Relaxed structures from a DFT study of As on Si's site next to In on Si's site in Si (Fd-3m)

They can include metastable forms, forms that only their symmetry keeps from distorting, and reference structures, such as a clean host or a free molecule. Many lattices were held, and may come from another functional. Learned potentials proposed many of the starting structures, and made any amorphous part.

A supercell with the defect (1 As, 1 In and 214 Si atoms), relaxed in r2SCAN:
216
Lattice="16.3327 0 0 0 0 16.3327 0 -16.3327 0" pbc="T T T"
Si 0.682 -15.651 0.684
Si 6.124 -15.651 0.679
Si 11.567 -15.651 0.682
Si 3.405 -12.929 0.681
Si 8.846 -12.93 0.681
Si 14.29 -12.929 0.682
Si 0.681 -10.21 0.678
Si 6.125 -10.208 0.681
Si 11.568 -10.208 0.681
Si 3.404 -7.487 0.683
Si 8.846 -7.487 0.681
Si 14.289 -7.486 0.679
Si 0.68 -4.765 0.682
Si 6.125 -4.766 0.683
Si 11.567 -4.767 0.68
Si 3.404 -2.042 0.682
Si 8.848 -2.042 0.679
Si 14.289 -2.043 0.684
Si 4.766 -14.29 2.04
Si 10.208 -14.29 2.042
Si 15.652 -14.289 2.041
Si 2.044 -11.559 2.032
Si 7.486 -11.568 2.041
Si 12.929 -11.569 2.042
Si 15.651 -8.857 2.031
Si 4.766 -8.845 2.042
Si 10.208 -8.847 2.041
Si 2.043 -6.125 2.041
Si 7.485 -6.126 2.042
Si 12.929 -6.127 2.039
Si 4.765 -3.404 2.042
Si 10.198 -3.405 2.032
Si 15.652 -3.404 2.042
Si 2.043 -0.68 2.042
Si 7.495 -0.678 2.032
Si 12.928 -0.679 2.041
Si 3.406 -15.65 3.4
Si 8.848 -15.651 3.403
Si 14.294 -15.655 3.403
Si 0.681 -12.91 3.383
Si 6.125 -12.93 3.402
Si 11.569 -12.931 3.403
Si 3.405 -10.206 3.402
Si 8.846 -10.208 3.402
Si 14.289 -10.21 3.403
Si 0.681 -7.505 3.384
Si 6.123 -7.484 3.404
Si 11.568 -7.487 3.402
Si 3.399 -4.76 3.407
Si 8.845 -4.766 3.402
Si 14.288 -4.768 3.399
Si 0.681 -2.043 3.402
Si 6.143 -2.042 3.385
Si 11.549 -2.042 3.383
Si 2.042 -14.26 4.732
Si 15.655 -6.152 4.735
Si 12.899 -3.402 4.732
Si 4.791 -0.683 4.736
Si 7.488 -14.29 4.762
Si 12.933 -14.293 4.763
Si 4.766 -11.566 4.761
Si 10.209 -11.569 4.761
Si 15.654 -11.569 4.763
Si 2.044 -8.846 4.762
Si 7.485 -8.845 4.762
Si 12.929 -8.848 4.761
Si 4.762 -6.122 4.765
Si 10.206 -6.127 4.761
Si 2.038 -3.399 4.77
Si 7.486 -3.404 4.762
Si 10.208 -0.681 4.763
Si 15.655 -0.683 4.764
Si 6.127 -15.65 6.122
Si 11.571 -15.651 6.128
Si 0.696 -15.619 6.082
Si 3.406 -12.927 6.121
Si 8.847 -12.929 6.122
Si 14.289 -12.932 6.128
Si 0.68 -10.206 6.123
Si 6.125 -10.206 6.123
Si 11.567 -10.208 6.122
Si 3.399 -7.481 6.129
Si 8.845 -7.487 6.123
Si 14.288 -7.489 6.121
Si 0.663 -4.795 6.093
Si 6.12 -4.76 6.129
Si 11.565 -4.768 6.121
Si 14.257 -2.058 6.082
Si 3.433 -2.026 6.094
Si 8.845 -2.042 6.124
Si 15.535 -3.506 7.381
Si 2.148 -0.559 7.379
Si 4.796 -14.26 7.486
Si 10.205 -14.29 7.484
Si 15.67 -14.29 7.481
Si 2.047 -11.565 7.481
Si 7.495 -11.559 7.483
Si 12.93 -11.565 7.484
Si 10.198 -8.855 7.483
Si 4.765 -8.846 7.484
Si 15.652 -8.845 7.483
Si 12.9 -6.155 7.486
Si 2.038 -6.117 7.489
Si 7.486 -6.125 7.484
Si 4.757 -3.399 7.489
Si 10.205 -3.406 7.481
Si 7.485 -0.68 7.484
Si 12.93 -0.697 7.481
Si 8.844 -15.651 8.846
Si 3.445 -15.619 8.831
Si 14.235 -15.595 8.835
Si 0.681 -12.92 8.846
Si 6.145 -12.91 8.846
Si 11.553 -12.915 8.842
Si 3.404 -10.206 8.847
Si 8.849 -10.21 8.846
Si 14.29 -10.205 8.845
Si 0.682 -7.487 8.845
Si 6.143 -7.505 8.847
Si 11.55 -7.505 8.846
Si 8.845 -4.765 8.847
Si 14.259 -4.805 8.831
In 0.755 -2.113 8.773
Si 6.125 -2.043 8.846
Si 11.559 -2.042 8.846
Si 3.434 -4.795 8.864
Si 2.046 -14.29 10.189
Si 7.486 -14.289 10.208
Si 12.899 -14.26 10.219
Si 4.765 -11.569 10.206
Si 10.203 -11.563 10.21
Si 15.652 -11.562 10.207
Si 7.496 -8.857 10.209
Si 2.044 -8.845 10.208
Si 12.928 -8.846 10.208
Si 4.792 -6.152 10.205
Si 10.209 -6.125 10.206
Si 15.656 -6.124 10.204
Si 7.485 -3.404 10.208
Si 12.93 -3.407 10.19
Si 4.763 -0.683 10.205
Si 10.201 -0.68 10.208
Si 2.146 -3.506 10.326
As 15.573 -0.603 10.287
Si 6.124 -15.655 11.566
Si 11.556 -15.65 11.572
Si 0.693 -15.595 11.625
Si 3.399 -12.933 11.571
Si 8.845 -12.929 11.57
Si 14.289 -12.917 11.571
Si 0.682 -10.205 11.57
Si 6.124 -10.21 11.571
Si 11.568 -10.206 11.57
Si 3.406 -7.489 11.572
Si 8.849 -7.486 11.571
Si 14.294 -7.485 11.566
Si 0.696 -4.805 11.601
Si 6.128 -4.768 11.572
Si 11.571 -4.761 11.571
Si 3.445 -2.058 11.603
Si 14.233 -2.055 11.627
Si 8.843 -2.043 11.571
Si 4.765 -14.293 12.927
Si 10.203 -14.286 12.934
Si 2.043 -11.565 12.93
Si 7.485 -11.569 12.931
Si 12.926 -11.563 12.934
Si 4.766 -8.848 12.931
Si 10.209 -8.846 12.931
Si 15.652 -8.846 12.931
Si 7.488 -6.127 12.931
Si 12.933 -6.125 12.927
Si 10.205 -3.404 12.931
Si 15.67 -3.407 12.93
Si 2.046 -0.697 12.93
Si 7.486 -0.679 12.932
Si 15.641 -14.26 12.961
Si 2.041 -6.155 12.96
Si 4.796 -3.402 12.961
Si 12.898 -0.669 12.962
Si 3.399 -15.651 14.289
Si 8.845 -15.651 14.292
Si 14.289 -15.65 14.304
Si 0.685 -12.915 14.307
Si 6.124 -12.931 14.29
Si 11.567 -12.928 14.293
Si 3.405 -10.208 14.293
Si 8.846 -10.208 14.291
Si 14.29 -10.206 14.292
Si 0.681 -7.505 14.31
Si 6.125 -7.487 14.292
Si 11.57 -7.486 14.29
Si 3.406 -4.768 14.294
Si 8.847 -4.767 14.293
Si 14.289 -4.761 14.289
Si 0.681 -2.042 14.301
Si 6.144 -2.042 14.311
Si 11.552 -2.047 14.308
Si 2.043 -14.29 15.655
Si 7.485 -14.29 15.651
Si 12.926 -14.286 15.657
Si 4.766 -11.569 15.651
Si 10.207 -11.567 15.653
Si 15.65 -11.563 15.657
Si 2.044 -8.855 15.661
Si 7.486 -8.847 15.652
Si 12.929 -8.846 15.651
Si 4.766 -6.127 15.654
Si 10.209 -6.127 15.651
Si 15.654 -6.125 15.651
Si 2.046 -3.406 15.655
Si 7.495 -3.405 15.662
Si 12.929 -3.404 15.655
Si 4.764 -0.681 15.652
Si 10.202 -0.677 15.658
Si 15.652 -0.68 15.659
